Relaxed surfaces of VMoO3 (R-3)

Miller indices refer to the conventional cell with roughly a = 5.2 Å, c = 14.2 Å. A slab's termination, or an adsorbate's site, needn't be the most stable one. Unless it was free, the lattice is the bulk crystal's, which may come from another functional.

A (01-12) slab with H2O added as an adsorbate (2 H, 16 Mo, 49 O and 16 V atoms), relaxed in r2SCAN+U with the first 24 atoms held:
83
Lattice="10.2239 0 0 0 11.4017 0 0 0 20.8039" pbc="T T F"
O 4.331 2.631 6.067
O 9.442 2.631 6.067
O 4.331 8.332 6.067
O 9.443 8.332 6.067
O 3.434 5.583 6.266
O 8.546 5.583 6.267
O 3.434 11.284 6.266
O 8.546 11.283 6.266
V 4.993 0.851 6.586
V 10.104 0.851 6.587
Mo 2.648 3.684 6.625
Mo 7.759 3.685 6.624
V 4.992 6.552 6.586
V 10.105 6.552 6.587
Mo 2.648 9.385 6.625
Mo 7.76 9.385 6.625
O 0.962 4.958 7.129
O 6.074 4.959 7.129
O 0.963 10.66 7.129
O 6.074 10.659 7.129
O 1.583 1.954 7.213
O 6.695 1.955 7.212
O 1.584 7.655 7.213
O 6.696 7.655 7.212
V 2.515 0.412 7.943
V 7.624 0.415 7.942
Mo 5.103 3.233 7.948
Mo 10.216 3.236 7.946
V 2.514 6.118 7.94
V 7.627 6.117 7.936
Mo 5.098 8.937 7.946
Mo 0.003 8.931 7.952
O 4.272 1.322 8.415
O 9.374 1.327 8.404
O 4.273 7.026 8.414
O 9.383 7.023 8.407
O 3.291 4.223 8.499
O 8.401 4.224 8.497
O 3.286 9.924 8.504
O 8.421 9.922 8.489
O 1.808 0.369 9.806
O 6.894 0.352 9.815
O 1.816 6.064 9.806
O 6.908 6.06 9.799
O 0.832 3.265 9.892
O 5.931 3.26 9.897
O 0.833 8.958 9.898
O 5.95 8.98 9.895
Mo 10.214 1.353 10.341
V 7.684 9.876 10.315
Mo 5.093 1.355 10.37
V 2.585 4.175 10.368
V 7.688 4.17 10.361
Mo 5.105 7.058 10.362
Mo 10.22 7.061 10.354
V 2.563 9.869 10.393
O 3.509 2.635 11.103
O 8.617 2.628 11.075
O 3.529 8.339 11.111
O 8.619 8.308 11.055
O 9.211 11.027 11.081
O 4.135 5.341 11.182
O 9.242 5.324 11.168
O 4.143 11.03 11.209
Mo 2.437 0.898 11.689
Mo 7.554 0.912 11.676
V 0.102 3.736 11.709
V 5.211 3.74 11.721
Mo 2.436 6.612 11.682
Mo 7.564 6.6 11.666
V 5.23 9.447 11.728
V 0.04 9.44 11.771
O 1.657 4.708 12.037
O 6.774 4.702 12.036
O 1.639 10.411 12.038
O 6.833 10.38 12.124
O 0.754 1.953 12.23
O 5.876 1.962 12.249
O 0.748 7.646 12.247
O 5.894 7.671 12.244
H 8.155 9.878 13.18
O 9.073 9.764 13.551
H 9.049 9.037 14.18

A (01-12) slab with H2O added as an adsorbate (2 H, 16 Mo, 49 O and 16 V atoms), relaxed in r2SCAN+U with the first 24 atoms held:
83
Lattice="10.2239 0 0 0 11.4017 0 0 0 20.8039" pbc="T T F"
O 4.331 2.631 6.067
O 9.442 2.631 6.067
O 4.331 8.332 6.067
O 9.443 8.332 6.067
O 3.434 5.583 6.266
O 8.546 5.583 6.267
O 3.434 11.284 6.266
O 8.546 11.283 6.266
V 4.993 0.851 6.586
V 10.104 0.851 6.587
Mo 2.648 3.684 6.625
Mo 7.759 3.685 6.624
V 4.992 6.552 6.586
V 10.105 6.552 6.587
Mo 2.648 9.385 6.625
Mo 7.76 9.385 6.625
O 0.962 4.958 7.129
O 6.074 4.959 7.129
O 0.963 10.66 7.129
O 6.074 10.659 7.129
O 1.583 1.954 7.213
O 6.695 1.955 7.212
O 1.584 7.655 7.213
O 6.696 7.655 7.212
V 7.632 0.416 7.943
Mo 5.113 3.235 7.946
Mo 10.216 3.228 7.95
V 2.513 6.118 7.935
V 7.627 6.114 7.941
Mo 5.107 8.936 7.942
V 2.507 0.413 7.963
Mo 10.219 8.934 7.95
O 4.274 1.324 8.408
O 9.386 1.32 8.408
O 4.268 7.029 8.401
O 9.384 7.023 8.414
O 3.3 4.225 8.495
O 8.393 4.217 8.502
O 3.301 9.922 8.492
O 8.402 9.924 8.499
O 1.796 0.358 9.81
O 6.931 0.367 9.826
O 1.805 6.054 9.8
O 6.932 6.058 9.812
O 0.839 3.263 9.894
O 5.947 3.252 9.91
O 0.835 8.958 9.898
O 5.955 8.969 9.891
Mo 5.098 1.34 10.319
Mo 5.118 7.075 10.334
V 2.582 9.903 10.349
Mo 0.033 1.341 10.36
V 2.58 4.157 10.351
V 7.715 4.155 10.386
Mo 10.219 7.044 10.362
V 7.714 9.846 10.366
O 3.545 2.634 11.053
O 8.64 2.621 11.123
O 4.138 5.353 11.129
O 3.522 8.334 11.077
O 8.638 8.319 11.104
O 4.177 11.008 11.112
O 9.26 5.314 11.19
O 9.272 11.015 11.174
Mo 7.647 0.842 11.688
V 0.142 3.71 11.741
V 5.145 3.816 11.661
Mo 2.449 6.615 11.667
Mo 7.571 6.586 11.687
V 0.157 9.426 11.74
V 5.218 9.431 11.715
Mo 2.562 0.884 11.809
O 1.695 4.699 12.034
O 6.761 4.678 12.038
O 6.802 10.387 12.041
O 1.697 10.382 12.066
O 0.782 1.942 12.241
O 0.771 7.638 12.249
O 5.883 7.644 12.227
O 5.845 1.909 12.293
H 5.145 1.546 12.946
O 3.729 1.141 13.511
H 3.327 1.505 14.303

A (01-12) slab with H2O added as an adsorbate (2 H, 16 Mo, 49 O and 16 V atoms), relaxed in r2SCAN+U with the first 24 atoms held:
83
Lattice="10.2239 0 0 0 11.4017 0 0 0 20.8039" pbc="T T F"
O 4.331 2.631 6.067
O 9.442 2.631 6.067
O 4.331 8.332 6.067
O 9.443 8.332 6.067
O 3.434 5.583 6.266
O 8.546 5.583 6.267
O 3.434 11.284 6.266
O 8.546 11.283 6.266
V 4.993 0.851 6.586
V 10.104 0.851 6.587
Mo 2.648 3.684 6.625
Mo 7.759 3.685 6.624
V 4.992 6.552 6.586
V 10.105 6.552 6.587
Mo 2.648 9.385 6.625
Mo 7.76 9.385 6.625
O 0.962 4.958 7.129
O 6.074 4.959 7.129
O 0.963 10.66 7.129
O 6.074 10.659 7.129
O 1.583 1.954 7.213
O 6.695 1.955 7.212
O 1.584 7.655 7.213
O 6.696 7.655 7.212
V 7.629 0.416 7.941
Mo 5.11 3.233 7.946
Mo 10.218 3.23 7.949
V 2.514 6.117 7.937
V 7.627 6.116 7.938
Mo 5.107 8.935 7.945
Mo 10.218 8.935 7.948
V 2.51 0.416 7.954
O 4.276 1.322 8.41
O 9.383 1.322 8.41
O 4.271 7.025 8.406
O 9.383 7.024 8.412
O 3.297 4.225 8.496
O 8.402 4.221 8.498
O 3.296 9.923 8.494
O 8.403 9.924 8.5
O 1.797 0.362 9.81
O 6.927 0.36 9.816
O 1.808 6.056 9.804
O 6.93 6.055 9.809
O 0.834 3.26 9.893
O 5.959 3.25 9.896
O 0.831 8.962 9.895
O 5.953 8.959 9.892
Mo 5.109 1.346 10.343
Mo 5.116 7.056 10.345
Mo 0.015 1.342 10.362
V 2.583 4.16 10.355
V 7.718 4.16 10.37
Mo 10.222 7.049 10.359
V 2.586 9.88 10.354
V 7.707 9.862 10.369
O 3.536 2.631 11.059
O 8.633 2.625 11.115
O 3.522 8.327 11.08
O 8.636 8.327 11.099
O 4.165 11.01 11.139
O 4.144 5.329 11.154
O 9.262 5.32 11.182
O 9.252 11.028 11.188
Mo 2.531 0.881 11.736
Mo 7.577 0.883 11.69
V 0.128 3.716 11.729
V 5.205 3.766 11.681
Mo 2.455 6.603 11.672
Mo 7.576 6.594 11.68
V 0.132 9.437 11.727
V 5.223 9.421 11.715
O 1.686 4.697 12.042
O 6.779 4.691 12.038
O 1.69 10.389 12.046
O 6.782 10.395 12.043
O 0.788 1.945 12.236
O 0.776 7.648 12.24
O 5.886 7.642 12.234
O 5.833 1.924 12.275
H 4.643 1.455 13.205
O 3.729 1.178 13.582
H 3.431 1.868 14.182

A (01-12) slab with H2O added as an adsorbate (2 H, 16 Mo, 49 O and 16 V atoms), relaxed in r2SCAN+U with the first 24 atoms held:
83
Lattice="10.2239 0 0 0 11.4017 0 0 0 20.8039" pbc="T T F"
O 4.331 2.631 6.067
O 9.442 2.631 6.067
O 4.331 8.332 6.067
O 9.443 8.332 6.067
O 3.434 5.583 6.266
O 8.546 5.583 6.267
O 3.434 11.284 6.266
O 8.546 11.283 6.266
V 4.993 0.851 6.586
V 10.104 0.851 6.587
Mo 2.648 3.684 6.625
Mo 7.759 3.685 6.624
V 4.992 6.552 6.586
V 10.105 6.552 6.587
Mo 2.648 9.385 6.625
Mo 7.76 9.385 6.625
O 0.962 4.958 7.129
O 6.074 4.959 7.129
O 0.963 10.66 7.129
O 6.074 10.659 7.129
O 1.583 1.954 7.213
O 6.695 1.955 7.212
O 1.584 7.655 7.213
O 6.696 7.655 7.212
V 7.632 0.416 7.942
Mo 5.113 3.235 7.946
Mo 10.216 3.228 7.95
V 2.513 6.118 7.935
V 7.627 6.114 7.94
Mo 5.107 8.937 7.943
V 2.506 0.414 7.962
Mo 10.219 8.934 7.951
O 4.275 1.324 8.408
O 9.386 1.321 8.409
O 4.268 7.029 8.401
O 9.384 7.023 8.414
O 3.301 4.225 8.495
O 8.393 4.217 8.502
O 3.3 9.923 8.491
O 8.402 9.924 8.499
O 1.798 0.359 9.809
O 6.931 0.367 9.826
O 1.805 6.054 9.8
O 6.933 6.058 9.812
O 0.839 3.264 9.894
O 5.948 3.252 9.909
O 0.834 8.958 9.898
O 5.956 8.968 9.892
Mo 5.098 1.34 10.321
V 2.579 4.158 10.349
Mo 5.119 7.074 10.334
V 2.583 9.9 10.35
Mo 0.033 1.341 10.36
V 7.716 4.155 10.386
Mo 10.219 7.044 10.362
V 7.714 9.846 10.366
O 3.544 2.635 11.052
O 8.64 2.621 11.124
O 4.139 5.351 11.128
O 3.522 8.334 11.076
O 8.638 8.319 11.104
O 4.179 11.006 11.114
O 9.26 5.313 11.191
O 9.27 11.016 11.174
Mo 7.642 0.843 11.689
V 0.143 3.71 11.741
V 5.145 3.814 11.661
Mo 2.449 6.615 11.667
Mo 7.572 6.585 11.687
V 0.156 9.427 11.74
V 5.22 9.429 11.716
Mo 2.567 0.882 11.803
O 1.695 4.7 12.036
O 6.761 4.677 12.037
O 6.802 10.386 12.042
O 1.698 10.382 12.061
O 0.786 1.942 12.238
O 0.772 7.638 12.248
O 5.883 7.641 12.227
O 5.842 1.906 12.295
H 5.123 1.543 12.942
O 3.74 1.134 13.506
H 3.357 1.601 14.251

A (01-12) slab with NH3 added as an adsorbate (3 H, 16 Mo, 1 N, 48 O and 16 V atoms), relaxed in r2SCAN+U with the first 24 atoms held:
84
Lattice="10.2239 0 0 0 11.4017 0 0 0 20.8039" pbc="T T F"
O 4.331 2.631 6.067
O 9.442 2.631 6.067
O 4.331 8.332 6.067
O 9.443 8.332 6.067
O 3.434 5.583 6.266
O 8.546 5.583 6.267
O 3.434 11.284 6.266
O 8.546 11.283 6.266
V 4.993 0.851 6.586
V 10.104 0.851 6.587
Mo 2.648 3.684 6.625
Mo 7.759 3.685 6.624
V 4.992 6.552 6.586
V 10.105 6.552 6.587
Mo 2.648 9.385 6.625
Mo 7.76 9.385 6.625
O 0.962 4.958 7.129
O 6.074 4.959 7.129
O 0.963 10.66 7.129
O 6.074 10.659 7.129
O 1.583 1.954 7.213
O 6.695 1.955 7.212
O 1.584 7.655 7.213
O 6.696 7.655 7.212
V 2.515 0.416 7.937
V 7.626 0.416 7.937
Mo 5.107 3.235 7.947
Mo 10.218 3.234 7.945
V 2.517 6.117 7.939
Mo 5.108 8.931 7.947
Mo 10.219 8.933 7.946
V 7.623 6.117 7.955
O 4.272 1.324 8.411
O 9.382 1.324 8.409
O 4.272 7.023 8.408
O 9.385 7.023 8.416
O 3.292 4.223 8.5
O 8.41 4.22 8.498
O 3.292 9.923 8.497
O 8.408 9.924 8.498
O 1.812 0.358 9.804
O 6.919 0.353 9.804
O 1.811 6.061 9.811
O 6.903 6.056 9.801
O 0.84 3.26 9.891
O 5.948 3.264 9.894
O 0.84 8.955 9.893
O 5.95 8.959 9.893
Mo -0.001 1.356 10.349
Mo 5.111 1.352 10.356
V 2.594 4.169 10.367
V 7.696 4.189 10.357
Mo 5.123 7.043 10.357
Mo 10.221 7.051 10.359
V 2.597 9.867 10.363
V 7.7 9.861 10.36
O 3.524 2.631 11.093
O 8.631 2.631 11.083
O 3.521 8.333 11.096
O 8.644 8.334 11.086
O 4.143 5.324 11.181
O 9.264 5.32 11.171
O 4.145 11.028 11.172
O 9.255 11.033 11.164
Mo 2.46 0.899 11.672
Mo 7.565 0.904 11.671
V 0.113 3.726 11.707
V 5.236 3.735 11.72
Mo 2.468 6.6 11.676
Mo 7.605 6.592 11.748
V 5.229 9.427 11.716
V 0.105 9.458 11.691
O 1.669 4.704 12.043
O 1.67 10.404 12.037
O 6.792 10.399 12.045
O 6.793 4.69 12.063
O 0.775 1.95 12.237
O 5.885 1.949 12.242
O 5.867 7.651 12.243
O 0.766 7.654 12.259
H 9.561 7.146 13.481
N 8.574 6.973 13.729
H 8.195 7.796 14.183
H 8.516 6.205 14.386

A (01-12) slab (16 Mo, 48 O and 16 V atoms), relaxed in r2SCAN+U with the first 24 atoms held:
80
Lattice="10.2239 0 0 0 11.4017 0 0 0 20.8039" pbc="T T F"
O 4.331 2.631 6.067
O 9.442 2.631 6.067
O 4.331 8.332 6.067
O 9.443 8.332 6.067
O 3.434 5.583 6.266
O 8.546 5.583 6.267
O 3.434 11.284 6.266
O 8.546 11.283 6.266
V 4.993 0.851 6.586
V 10.104 0.851 6.587
Mo 2.648 3.684 6.625
Mo 7.759 3.685 6.624
V 4.992 6.552 6.586
V 10.105 6.552 6.587
Mo 2.648 9.385 6.625
Mo 7.76 9.385 6.625
O 0.962 4.958 7.129
O 6.074 4.959 7.129
O 0.963 10.66 7.129
O 6.074 10.659 7.129
O 1.583 1.954 7.213
O 6.695 1.955 7.212
O 1.584 7.655 7.213
O 6.696 7.655 7.212
V 2.515 0.416 7.939
V 7.626 0.416 7.939
Mo 5.105 3.233 7.947
Mo 10.218 3.233 7.948
V 2.515 6.116 7.939
V 7.627 6.117 7.938
Mo 5.106 8.933 7.948
Mo 10.218 8.934 7.948
O 4.271 1.323 8.41
O 9.383 1.323 8.41
O 4.272 7.023 8.41
O 9.382 7.024 8.41
O 3.292 4.223 8.498
O 8.406 4.223 8.498
O 3.292 9.924 8.497
O 8.405 9.924 8.498
O 1.813 0.359 9.806
O 6.923 0.357 9.806
O 1.814 6.06 9.807
O 6.921 6.057 9.805
O 0.833 3.258 9.894
O 5.945 3.258 9.893
O 0.834 8.958 9.894
O 5.946 8.958 9.894
Mo 5.11 1.348 10.357
Mo 10.223 1.348 10.355
V 2.59 4.166 10.367
V 7.7 4.164 10.363
Mo 5.11 7.048 10.357
Mo 10.223 7.048 10.356
V 2.591 9.866 10.366
V 7.701 9.866 10.365
O 3.521 2.627 11.093
O 8.632 2.625 11.091
O 3.521 8.328 11.093
O 8.633 8.326 11.09
O 4.143 5.324 11.178
O 9.253 5.322 11.173
O 4.143 11.024 11.176
O 9.255 11.023 11.174
Mo 2.457 0.896 11.679
Mo 7.569 0.896 11.679
V 0.111 3.728 11.717
V 5.227 3.731 11.719
Mo 2.455 6.598 11.681
Mo 7.569 6.596 11.677
V 0.111 9.432 11.716
V 5.226 9.43 11.718
O 1.668 4.699 12.037
O 6.784 4.699 12.04
O 1.671 10.399 12.037
O 6.783 10.399 12.04
O 0.773 1.949 12.237
O 5.887 1.949 12.237
O 5.885 7.649 12.237
O 0.772 7.65 12.236
